Relaxed crystal structures

Cu2MgO2 (I41/amd), relaxed in r2SCAN:
{"group": "I4_1/amd", "origin": 2, "cell": {"a": 5.141, "c": 8.685}, "sites": [["Mg", "4a", 0, 0.75, 0.125], ["Cu", "8d", 0, 0, 0.5], ["O", "8e", 0, 0.25, 0.6528]]}
